Relaxed structures from a DFT study of SiH2(NMe2)2 adsorbed on bare Si(100), with buckled dimers (p(2×2))

They can include metastable forms and reference structures, such as a clean host or a free molecule. Learned potentials proposed many of the starting structures, and made any amorphous part.

A slab (C4H30N2Si57), relaxed in r2SCAN+rVV10 with the first 32 atoms held:
93
Lattice="10.8715 0 0 0 10.8715 0 0 0 30" pbc="T T F"
H 0.814 0.797 5.007
H 6.227 0.815 5
H 1.92 1.904 5.007
H 7.338 1.927 5
H 3.515 3.532 5.007
H 8.969 3.509 5
H 4.622 4.638 5.007
H 10.08 4.62 5
H 6.25 6.233 5.007
H 0.791 6.251 5
H 7.356 7.339 5.007
H 1.903 7.362 5
H 3.533 8.945 5
H 8.951 8.968 5.007
H 4.644 10.056 5
H 10.057 10.074 5.007
Si 0 0 5.929
Si 5.436 0 5.929
Si 2.718 2.718 5.929
Si 8.154 2.718 5.929
Si 0 5.436 5.929
Si 5.436 5.436 5.929
Si 2.718 8.154 5.929
Si 8.154 8.154 5.929
Si 4.077 1.359 7.287
Si 9.513 1.359 7.287
Si 1.359 4.077 7.287
Si 6.795 4.077 7.287
Si 4.077 6.795 7.287
Si 9.513 6.795 7.287
Si 1.359 9.513 7.287
Si 6.795 9.513 7.287
Si 8.137 0.016 8.644
Si 5.482 2.677 8.638
Si 10.837 2.753 8.639
Si 8.158 5.43 8.647
Si 2.706 5.456 8.645
Si 0.036 8.127 8.648
Si 5.391 8.192 8.645
Si 2.739 10.839 8.642
Si 1.356 1.366 9.888
Si 4.106 4.066 9.892
Si 6.762 6.809 9.921
Si 9.53 9.517 9.92
Si 6.8 1.331 10.098
Si 9.495 4.091 10.081
Si 1.385 6.804 10.096
Si 4.059 9.508 10.114
Si 2.798 2.647 11.175
Si 8.147 8.164 11.227
Si 0.052 10.853 11.238
Si 5.423 5.434 11.254
Si 5.41 0.006 11.512
Si 8.141 2.731 11.483
Si -0.001 5.449 11.463
Si 2.707 8.153 11.558
Si 1.492 3.972 12.591
Si 9.618 1.328 12.722
Si 9.495 6.934 12.742
Si 3.986 1.425 12.773
Si 6.622 4.038 12.77
Si 4.197 6.726 12.797
Si 6.763 9.361 12.757
Si 1.294 9.633 12.799
Si 7.435 6.099 13.467
Si 8.828 10.141 13.472
Si 0.752 2.067 13.752
Si 3.372 4.722 13.784
Si 10.432 8.633 14.125
Si 2.368 0.38 14.179
Si 5.019 3.032 14.206
Si 5.886 7.682 14.192
H 10.246 4.564 14.578
H 0.922 6.092 14.666
H 9.134 3.291 15.091
H 2.23 7.143 15.216
C 10.03 3.848 15.371
N 0.291 2.886 15.513
C 1.642 6.258 15.464
N 2.562 5.085 15.567
H 9.887 1.288 16.032
H 4.197 6.288 16.157
Si 1.771 3.617 16.282
H 9.851 4.373 16.313
H 2.784 2.562 16.392
H 1.118 6.427 16.409
C 10.749 1.8 16.463
C 3.65 5.426 16.547
H 0.693 1.081 16.564
H 4.339 4.583 16.627
H 10.474 2.23 17.43
H 3.213 5.678 17.517
H 1.244 4.123 17.574

A slab (C4H30N2Si57), relaxed in r2SCAN+rVV10 with the first 32 atoms held:
93
Lattice="10.8715 0 0 0 10.8715 0 0 0 30" pbc="T T F"
H 0.814 0.797 5.007
H 6.227 0.815 5
H 1.92 1.904 5.007
H 7.338 1.927 5
H 3.515 3.532 5.007
H 8.969 3.509 5
H 4.622 4.638 5.007
H 10.08 4.62 5
H 6.25 6.233 5.007
H 0.791 6.251 5
H 7.356 7.339 5.007
H 1.903 7.362 5
H 3.533 8.945 5
H 8.951 8.968 5.007
H 4.644 10.056 5
H 10.057 10.074 5.007
Si 0 0 5.929
Si 5.436 0 5.929
Si 2.718 2.718 5.929
Si 8.154 2.718 5.929
Si 0 5.436 5.929
Si 5.436 5.436 5.929
Si 2.718 8.154 5.929
Si 8.154 8.154 5.929
Si 4.077 1.359 7.287
Si 9.513 1.359 7.287
Si 1.359 4.077 7.287
Si 6.795 4.077 7.287
Si 4.077 6.795 7.287
Si 9.513 6.795 7.287
Si 1.359 9.513 7.287
Si 6.795 9.513 7.287
Si 5.48 2.674 8.639
Si 10.832 2.736 8.646
Si 8.165 5.417 8.64
Si 2.708 5.463 8.64
Si 0.036 8.129 8.645
Si 5.386 8.195 8.642
Si 2.732 10.855 8.645
Si 8.149 0.021 8.651
Si 1.343 1.351 9.926
Si 4.1 4.072 9.885
Si 6.77 6.809 9.892
Si 9.552 9.521 9.935
Si 6.806 1.339 10.1
Si 9.482 4.065 10.081
Si 1.381 6.805 10.089
Si 4.06 9.535 10.105
Si 2.713 2.747 11.181
Si 5.44 5.434 11.231
Si 8.088 8.216 11.182
Si 10.835 0.053 11.313
Si 0.015 5.413 11.429
Si 8.167 2.682 11.518
Si 2.722 8.166 11.53
Si 5.434 10.868 11.512
Si 9.401 6.849 12.575
Si 4.042 1.552 12.67
Si 1.333 3.924 12.718
Si 9.588 1.29 12.837
Si 6.629 4.019 12.752
Si 4.223 6.786 12.764
Si 6.879 9.447 12.766
Si 1.293 9.606 12.854
Si 3.398 4.723 13.444
Si 7.39 6.086 13.419
Si 2.127 0.822 13.816
Si 10.071 8.749 13.773
Si 5.929 7.709 14.128
Si 8.508 10.483 14.132
Si 0.353 2.366 14.212
Si 4.956 3.149 14.184
H 1.312 6.829 14.341
H 4.062 9.668 14.473
H 10.759 6.019 15.024
H 4.784 0.236 15.225
C 0.63 6.803 15.194
C 4.023 10.331 15.338
N 2.679 0.062 15.439
N 10.844 8.114 15.357
Si 1.328 9.532 15.451
H 1.204 6.566 16.093
H 2.248 8.617 16.185
H 4.234 9.74 16.231
H 0.373 10.415 16.16
H 9.19 7.311 16.401
C 9.956 8.08 16.535
C 2.615 0.924 16.639
H 3.384 1.697 16.576
H 1.637 1.398 16.701
H 9.464 9.045 16.651
H 10.545 7.846 17.427
H 2.792 0.311 17.529

A slab (C4H30N2Si57), relaxed in r2SCAN+rVV10 with the first 32 atoms held:
93
Lattice="10.8715 0 0 0 10.8715 0 0 0 30" pbc="T T F"
H 0.814 0.797 5.007
H 6.227 0.815 5
H 1.92 1.904 5.007
H 7.338 1.927 5
H 3.515 3.532 5.007
H 8.969 3.509 5
H 4.622 4.638 5.007
H 10.08 4.62 5
H 6.25 6.233 5.007
H 0.791 6.251 5
H 7.356 7.339 5.007
H 1.903 7.362 5
H 3.533 8.945 5
H 8.951 8.968 5.007
H 4.644 10.056 5
H 10.057 10.074 5.007
Si 0 0 5.929
Si 5.436 0 5.929
Si 2.718 2.718 5.929
Si 8.154 2.718 5.929
Si 0 5.436 5.929
Si 5.436 5.436 5.929
Si 2.718 8.154 5.929
Si 8.154 8.154 5.929
Si 4.077 1.359 7.287
Si 9.513 1.359 7.287
Si 1.359 4.077 7.287
Si 6.795 4.077 7.287
Si 4.077 6.795 7.287
Si 9.513 6.795 7.287
Si 1.359 9.513 7.287
Si 6.795 9.513 7.287
Si 8.13 0.041 8.638
Si 5.476 2.685 8.646
Si 2.723 5.446 8.644
Si 8.17 5.415 8.641
Si 0.025 8.124 8.636
Si 5.387 8.191 8.642
Si 2.736 10.857 8.65
Si 10.84 2.731 8.652
Si 1.343 1.341 9.941
Si 4.115 4.071 9.934
Si 6.773 6.805 9.892
Si 9.516 9.525 9.885
Si 6.804 1.364 10.11
Si 9.489 4.062 10.084
Si 1.379 6.786 10.058
Si 4.068 9.535 10.108
Si 2.726 2.715 11.237
Si 8.085 8.226 11.16
Si 5.495 5.42 11.27
Si 10.839 10.855 11.275
Si 0.023 5.418 11.425
Si 5.444 0.003 11.519
Si 8.167 2.707 11.541
Si 2.682 8.168 11.488
Si 9.437 6.916 12.503
Si 4.131 6.748 12.714
Si 9.577 1.242 12.77
Si 4.075 1.5 12.769
Si 1.341 3.928 12.752
Si 6.696 4.099 12.829
Si 1.221 9.508 12.833
Si 6.942 9.52 12.775
Si 1.998 0.734 13.514
Si 3.414 4.673 13.482
Si 7.76 6.004 13.822
Si 6.019 7.593 13.816
Si 10.118 8.68 13.896
Si 0.384 2.26 14.134
Si 5.004 3.14 14.217
Si 8.568 10.511 14.193
H 10.668 5.848 14.766
H 1.175 6.799 15.351
C 0.127 6.542 15.54
N 10.15 7.748 15.54
N 5.963 7.56 15.682
H 8.008 8.807 15.729
H 5.665 5.472 15.835
Si 8.091 7.322 15.781
H 6.021 9.658 15.906
H 4.189 6.429 16.033
H 4.412 8.934 16.141
C 5.264 6.399 16.249
C 5.486 8.801 16.316
H 0.052 6.041 16.508
H 0.716 8.941 16.551
C 10.545 8.624 16.666
H 9.911 9.511 16.679
H 8.196 6.805 17.177
H 5.406 6.387 17.333
H 5.661 8.757 17.394
H 10.441 8.084 17.61

A slab (H16Si56), relaxed in r2SCAN+rVV10 with the first 32 atoms held:
72
Lattice="10.8715 0 0 0 10.8715 0 0 0 26" pbc="T T F"
H 0.814 0.797 5.007
H 6.227 0.815 5
H 1.92 1.904 5.007
H 7.338 1.927 5
H 3.515 3.532 5.007
H 8.969 3.509 5
H 4.622 4.638 5.007
H 10.08 4.62 5
H 6.25 6.233 5.007
H 0.791 6.251 5
H 7.356 7.339 5.007
H 1.903 7.362 5
H 3.533 8.945 5
H 8.951 8.968 5.007
H 4.644 10.056 5
H 10.057 10.074 5.007
Si 0 0 5.929
Si 5.436 0 5.929
Si 2.718 2.718 5.929
Si 8.154 2.718 5.929
Si 0 5.436 5.929
Si 5.436 5.436 5.929
Si 2.718 8.154 5.929
Si 8.154 8.154 5.929
Si 4.077 1.359 7.287
Si 9.513 1.359 7.287
Si 1.359 4.077 7.287
Si 6.795 4.077 7.287
Si 4.077 6.795 7.287
Si 9.513 6.795 7.287
Si 1.359 9.513 7.287
Si 6.795 9.513 7.287
Si 8.124 0.033 8.643
Si 5.471 2.685 8.643
Si 10.836 2.752 8.643
Si 8.183 5.404 8.643
Si 2.696 5.45 8.645
Si 0.018 8.128 8.645
Si 5.418 8.181 8.644
Si 2.74 10.858 8.645
Si 1.351 1.373 9.907
Si 4.085 4.064 9.907
Si 6.805 6.791 9.905
Si 9.503 9.517 9.906
Si 6.807 1.37 10.11
Si 9.5 4.067 10.11
Si 1.347 6.779 10.085
Si 4.09 9.528 10.085
Si 10.828 0.044 11.217
Si 2.718 2.718 11.25
Si 5.479 5.393 11.218
Si 8.153 8.155 11.248
Si 2.718 8.154 11.446
Si 5.441 0.005 11.51
Si 8.154 2.718 11.549
Si 10.866 5.431 11.51
Si 4.142 6.729 12.701
Si 1.294 9.579 12.699
Si 9.6 1.273 12.783
Si 4.092 1.507 12.782
Si 1.343 3.928 12.781
Si 6.707 4.163 12.784
Si 9.364 6.781 12.78
Si 6.944 9.529 12.78
Si 1.999 0.78 13.49
Si 3.435 4.656 13.488
Si 6.215 7.438 13.488
Si 10.092 8.874 13.486
Si 0.381 2.278 14.183
Si 5.052 3.158 14.182
Si 7.712 5.818 14.18
Si 8.593 10.492 14.182

The free adsorbate (C4H14N2Si), relaxed in r2SCAN+rVV10:
21
C4H14N2Si
Si 0.064 0.072 1.105
H 0.151 -1.082 2.047
H 0.081 1.336 1.897
C 1.662 -0.72 -0.996
N 1.372 0.271 0.019
C 2.445 1.22 0.216
H 1.86 -0.24 -1.963
H 2.543 -1.326 -0.741
H 0.81 -1.39 -1.122
H 2.669 1.751 -0.718
H 2.165 1.958 0.968
H 3.373 0.733 0.547
C -2.388 -1.175 0.643
N -1.36 -0.252 0.214
C -1.779 0.611 -0.871
H -2.703 -1.817 -0.19
H -2.014 -1.815 1.442
H -3.282 -0.655 1.013
H -2.075 0.018 -1.746
H -0.957 1.263 -1.171
H -2.635 1.239 -0.591
